Relaxed surfaces of SbGa7Al8As16 (R3m)

Miller indices refer to the conventional cell with roughly a = 8.1 Å, c = 39.6 Å. A slab's termination, or an adsorbate's site, needn't be the most stable one. Unless it was free, the lattice is the bulk crystal's, which may come from another functional.

A (01-18) slab (24 Al, 48 As, 21 Ga and 3 Sb atoms), relaxed in r2SCAN with the first 32 atoms held:
96
Lattice="8.0618 0 0 0 22.8934 0 0 0 24.8847" pbc="T T F"
Al 0 0.101 11.203
Al 4.031 0.116 11.248
As 1.875 4.288 11.22
As 6.187 4.288 11.22
Ga 0 5.877 11.272
As 2.011 10.147 11.273
As 6.051 10.147 11.273
Al 4.031 11.577 11.267
As 2.048 15.909 11.29
As 6.014 15.909 11.29
Ga 0 17.29 11.263
Ga 4.031 17.336 11.318
As 2.017 21.583 11.252
As 6.045 21.583 11.252
Sb 4.031 5.917 11.357
Al 0 11.595 11.358
As 0 1.648 13.109
Al 2.028 20.138 13.246
Al 6.034 20.138 13.246
As 4.031 1.57 13.279
Ga 2.029 3.018 13.318
Ga 6.033 3.018 13.318
As 0 7.314 13.3
As 4.031 13.023 13.289
Ga 2.011 14.458 13.289
Ga 6.051 14.458 13.289
As 0 18.742 13.285
As 4.031 18.74 13.28
Al 1.982 8.803 13.356
Al 6.08 8.803 13.356
As 0 13.024 13.354
As 4.031 7.581 13.682
As 2.002 4.285 7.047
As 6.06 4.285 7.047
As 2.041 21.356 7.015
As 6.02 21.356 7.015
As 1.994 10.055 7.063
As 6.068 10.055 7.063
Sb 0 11.843 7.057
As 2.015 15.722 7.085
As 6.047 15.722 7.085
Ga 0 22.512 7.639
Al 0 5.436 7.739
Al 4.031 5.429 7.698
Ga 4.031 11.224 7.695
Al 0 16.886 7.736
Al 4.031 16.881 7.749
Ga 4.031 22.577 7.698
As 4.031 7.435 9.015
Al 1.986 2.957 9.103
Al 6.076 2.957 9.103
As 0 1.488 9.168
As 4.031 1.569 9.246
Ga 1.972 8.817 9.186
Ga 6.09 8.817 9.186
Al 2.018 14.507 9.23
Al 6.044 14.507 9.23
Ga 2.021 20.178 9.191
Ga 6.041 20.178 9.191
As 0 7.329 9.256
As 4.031 13.063 9.286
As 0 18.76 9.27
As 4.031 18.752 9.289
As 0 13.085 9.407
As 2.14 21.593 15.246
As 5.922 21.593 15.246
As 2.017 4.486 15.298
As 6.044 4.486 15.298
As 1.987 10.267 15.343
As 6.075 10.267 15.343
As 2.015 15.927 15.284
As 6.047 15.927 15.284
Al 0 17.346 15.346
Al 4.031 17.338 15.345
Ga 4.031 0.338 15.447
Al 0 5.911 15.354
Ga 4.031 11.665 15.388
Sb 0 0.314 15.52
Al 4.031 5.931 15.506
Ga 0 11.714 15.505
Ga 2.031 19.748 16.819
Ga 6.031 19.748 16.819
Ga 2.033 8.351 16.86
Ga 6.029 8.351 16.86
Al 2.02 14.098 16.875
Al 6.042 14.098 16.875
Al 1.95 2.857 17.148
Al 6.112 2.857 17.148
As 0 7.171 17.479
As 4.031 12.919 17.522
As 0 18.605 17.482
As 4.031 18.564 17.497
As 4.031 1.561 17.559
As 4.031 7.188 17.648
As 0 12.992 17.613
As 0 2.187 18.33

A (01-18) slab (24 Al, 48 As, 21 Ga and 3 Sb atoms), relaxed in r2SCAN with the first 32 atoms held:
96
Lattice="8.0618 0 0 0 22.8934 0 0 0 24.7179" pbc="T T F"
As 0 1.648 11.203
Al 2.028 20.138 11.34
Al 6.034 20.138 11.34
As 4.031 1.57 11.373
Ga 2.029 3.018 11.412
Ga 6.033 3.018 11.412
As 0 7.314 11.393
As 0 13.024 11.448
As 4.031 13.023 11.383
Ga 2.011 14.458 11.383
Ga 6.051 14.458 11.383
As 0 18.742 11.379
As 4.031 18.74 11.374
Al 1.982 8.803 11.45
Al 6.08 8.803 11.45
As 4.031 7.581 11.776
Ga 4.031 0.199 13.429
As 2.02 4.469 13.429
As 6.042 4.469 13.429
Al 0 5.899 13.424
As 1.983 10.231 13.447
As 6.079 10.231 13.447
Ga 4.031 11.612 13.419
As 2.014 15.905 13.409
As 6.048 15.905 13.409
Al 0 17.332 13.405
Al 4.031 17.317 13.359
As 2.156 21.504 13.376
As 5.905 21.504 13.376
Sb 0 0.24 13.513
Al 4.031 5.917 13.515
Ga 0 11.658 13.474
As 4.031 7.598 6.668
As 0 1.388 7.025
As 0 7.212 7.149
As 4.031 1.427 7.183
As 0 12.857 7.23
As 4.031 12.877 7.194
As 0 18.595 7.17
As 4.031 18.583 7.17
Ga 2.023 8.484 7.698
Ga 6.038 8.484 7.698
Al 1.979 2.531 7.841
Al 6.083 2.531 7.841
Ga 2.02 19.772 7.831
Ga 6.042 19.772 7.831
Al 2.015 14.026 7.862
Al 6.047 14.026 7.862
Al 0 0.174 9.169
Sb 4.031 6.182 9.235
Al 4.031 0.174 9.288
Ga 0 5.985 9.292
Al 4.031 11.628 9.32
Ga 0 17.342 9.309
Ga 4.031 17.334 9.316
As 1.933 4.418 9.371
As 6.128 4.418 9.371
As 2.017 10.204 9.431
As 6.044 10.204 9.431
Al 0 11.632 9.37
As 2.011 15.915 9.379
As 6.05 15.915 9.379
As 2.013 21.644 9.383
As 6.049 21.644 9.383
As 4.031 1.667 15.446
As 0 7.384 15.408
As 4.031 13.095 15.414
As 4.031 18.738 15.361
As 0 18.793 15.41
As 4.031 7.427 15.468
Ga 2.004 8.84 15.51
Ga 6.058 8.84 15.51
As 0 13.142 15.456
Al 2.035 14.536 15.473
Al 6.027 14.536 15.473
Ga 2.043 20.196 15.514
Ga 6.019 20.196 15.514
Al 2.051 3.171 15.587
Al 6.01 3.171 15.587
As 0 1.904 15.982
Ga 0 5.55 17.003
Al 4.031 11.236 16.971
Al 0 11.259 16.976
Ga 0 16.937 16.997
Al 4.031 22.662 16.962
Ga 4.031 5.682 17.109
Al 0 22.68 17.064
As 2.009 10.081 17.647
As 6.053 10.081 17.647
As 2.004 15.737 17.624
As 6.058 15.737 17.624
As 2.031 21.47 17.612
As 6.031 21.47 17.612
As 2.052 4.444 17.704
As 6.01 4.444 17.704
Sb 4.031 17.476 17.689

A (11-20) slab (24 Al, 48 As, 21 Ga and 3 Sb atoms), relaxed in r2SCAN with the first 32 atoms held:
96
Lattice="13.9634 0 0 4.6545 13.3223 0 0 0 24.4981" pbc="T T F"
Ga 6.998 0.006 11.171
Sb 13.963 0.099 11.171
As 6.987 2.491 11.171
As 13.963 2.958 11.171
Al 4.654 3.319 11.171
Al 11.598 3.404 11.171
As 4.654 5.805 11.171
As 11.599 5.858 11.171
Ga 2.322 6.64 11.171
Ga 9.309 6.712 11.171
As 9.309 9.124 11.171
As 16.289 9.13 11.171
Al 6.996 9.911 11.171
Al 13.963 9.957 11.171
As 7.144 12.361 11.171
As 13.963 12.454 11.171
As 10.391 12.361 13.045
Ga 3.483 0.006 13.2
Ga 10.465 0.006 13.173
As 3.488 2.491 13.191
As 10.47 2.491 13.182
Al 8.165 3.404 13.153
Al 15.146 3.404 13.22
As 8.164 5.858 13.154
As 15.146 5.858 13.219
Ga 5.821 6.64 13.191
Ga 12.802 6.64 13.182
As 5.819 9.13 13.188
As 12.801 9.13 13.185
Al 3.484 9.911 13.198
Al 10.466 9.911 13.174
As 17.373 12.361 13.327
As 16.424 9.251 6.924
Sb 11.508 13.259 6.876
As 7.09 2.606 6.957
As 14.067 2.569 6.979
As 4.787 5.916 6.967
As 11.75 5.9 6.991
As 9.429 9.216 6.984
As 7.112 12.545 6.973
As 14.093 12.568 6.95
Ga 0.34 0.232 7.598
Al 4.967 3.575 7.625
Ga 2.667 6.931 7.585
Al 14.301 10.22 7.612
Al 11.957 3.563 7.659
Ga 9.625 6.879 7.654
Al 7.316 10.206 7.652
Al 15.125 3.389 9.046
As 17.333 12.382 8.978
Al 8.101 3.278 9.098
As 15.125 5.852 9.134
Ga 5.799 6.618 9.112
Ga 12.777 6.648 9.115
Al 17.411 9.906 9.084
Al 10.43 9.965 9.109
Ga 8.155 13.282 9.085
Ga 15.02 13.302 9.096
As 3.457 2.46 9.17
As 10.436 2.462 9.185
As 8.116 5.773 9.192
As 5.785 9.11 9.173
As 12.771 9.141 9.16
As 10.483 12.466 9.195
As 13.948 2.46 15.164
As 7.036 2.746 15.198
As 4.626 5.82 15.196
As 11.606 5.779 15.165
Ga 9.282 6.657 15.236
As 9.271 9.125 15.156
As 16.224 9.157 15.202
As 6.985 12.45 15.183
As 13.84 12.486 15.191
Al 4.636 3.33 15.28
Al 11.613 3.298 15.251
Ga 16.274 6.68 15.287
Al 6.944 9.966 15.254
Al 13.873 9.962 15.281
Ga 4.66 13.303 15.307
Sb 6.505 0.015 15.478
Ga 10.749 0.282 16.706
Al 1.548 3.506 16.711
Al 8.558 3.76 16.734
Ga 13.153 6.829 16.718
Ga 6.151 6.944 16.728
Al 3.797 10.272 16.707
Ga 3.901 0.166 16.763
Al 10.748 10.046 16.843
As 3.658 2.522 17.4
As 10.612 2.614 17.391
As 15.268 5.843 17.385
As 8.311 6.071 17.438
As 12.933 9.141 17.401
As 5.912 9.277 17.379
As 17.528 12.604 17.404
As 10.387 12.171 17.867

A (10-11) slab (16 Al, 32 As, 14 Ga and 2 Sb atoms), relaxed in r2SCAN with the first 24 atoms held:
64
Lattice="8.0618 0 0 -4.0309 13.524 0 0 0 26.7425" pbc="T T F"
Al 2.049 3.149 10.973
Al 6.013 3.149 10.973
Al 0 9.808 11.011
Al 4.031 9.761 11.005
As 0 2.913 12.215
As 4.031 2.453 12.291
As -2.014 9.193 12.298
As 2.014 9.193 12.298
Ga 4.031 0.003 12.707
Sb 0 0.097 12.707
Ga 2.011 6.741 12.725
Ga 6.051 6.741 12.725
As 4.031 6.119 14.018
As 0 6.178 14.045
As -1.875 12.792 14.116
As 1.875 12.792 14.116
Al 4.031 3.67 14.445
Al 0 3.76 14.469
Al -2.003 10.365 14.464
Al 2.003 10.365 14.464
As 2.011 3.055 15.736
As 6.051 3.055 15.736
As 0 9.789 15.739
As 4.031 9.795 15.74
As 3.272 4.944 7.018
As 0.746 4.98 7.021
As -2.748 11.779 6.991
As 2.778 11.797 6.953
Al -2.14 9.683 8.041
Al 0.112 2.908 8.079
Al 3.87 2.859 8.066
Al 2.16 9.739 8.075
As 0.016 8.693 8.737
As 6.035 1.899 8.77
As 1.977 1.655 8.946
As 4.032 8.453 8.872
Ga 2.068 12.845 9.124
Ga 3.952 6.005 9.192
Ga 0.098 6.099 9.176
Ga -2.097 12.694 9.235
As 6.043 5.562 10.43
As 3.972 12.142 10.526
As 0.018 12.256 10.474
As 2.031 5.585 10.6
Ga 6.054 0.626 16.152
Ga 1.999 0.657 16.241
Ga 0.013 7.345 16.175
Ga 4.021 7.365 16.181
As 2.04 6.636 17.441
As 6.027 6.726 17.414
As 4.012 13.43 17.435
As 0.033 13.51 17.402
Al 2.005 4.138 17.997
Al 6.038 4.301 17.961
Al 4.021 10.931 17.973
Al 0.009 11.074 17.964
Ga 1.249 8.402 18.948
Ga 7.194 1.644 18.967
Ga -1.241 8.442 18.958
As -0.028 3.821 19.344
As 4.064 3.837 19.311
As -2.021 10.644 19.321
As 2.023 10.605 19.331
Sb 4.591 1.286 19.687

A (01-15) slab (16 Al, 32 As, 14 Ga and 2 Sb atoms), relaxed in r2SCAN with the first 28 atoms held:
64
Lattice="8.0618 0 0 4.0309 17.6885 0 0 0 23.9224" pbc="T T F"
Al 4.031 14.064 9.825
Al 8.062 14.103 9.91
As 4.031 3.813 10.143
As 8.062 3.81 10.139
As 6.051 12.674 10.159
As 10.073 12.674 10.159
Ga 8.062 8.518 11.139
Ga 6.051 17.333 11.132
Ga 10.073 17.333 11.132
Sb 4.031 8.577 11.212
As 1.875 6.96 11.453
As 6.187 6.96 11.453
As 4.031 15.937 11.461
As 8.062 15.952 11.524
Al 4.031 2.906 12.439
Al 8.062 2.881 12.398
Al 6.08 11.844 12.496
Al 10.044 11.844 12.496
As 2.017 1.518 12.771
As 6.045 1.518 12.771
As 8.062 10.382 12.782
As 4.031 10.73 13.093
Ga 2.029 6.206 13.787
Ga 6.033 6.206 13.787
Ga 4.031 15.031 13.767
Ga 8.062 15.089 13.81
As 8.062 4.824 13.898
As 4.031 4.787 14.082
As 4.031 10.155 7.254
As 4.031 14.704 7.39
As 2.162 6.349 7.496
As 5.9 6.349 7.496
As 8.062 14.692 7.464
Al 6.043 15.943 7.747
Al 10.08 15.943 7.747
Al 8.062 7.334 7.845
Al 4.031 7.857 8.189
As 2.016 0.508 8.671
As 6.046 0.508 8.671
Ga 5.904 10.79 8.676
Ga 10.22 10.79 8.676
As 8.062 9.56 8.76
Ga 4.031 1.79 8.927
Ga 8.062 1.8 8.897
Al 2.023 5.234 9.646
Al 6.039 5.234 9.646
As 6.066 13.683 14.048
As 10.058 13.683 14.048
Al 1.989 0.368 15.058
Al 6.072 0.368 15.058
Al 8.062 9.249 15.09
Al 4.031 9.231 15.208
As 2.005 7.905 15.498
As 6.057 7.905 15.498
As 4.031 16.708 15.496
As 8.062 16.779 15.52
Ga 6.064 12.104 15.935
Ga 10.059 12.104 15.935
Ga 4.031 3.197 15.975
Sb 8.062 3.931 16.427
As 1.986 2.208 16.753
As 6.076 2.208 16.753
As 8.062 11.098 16.804
As 4.031 11.154 16.82
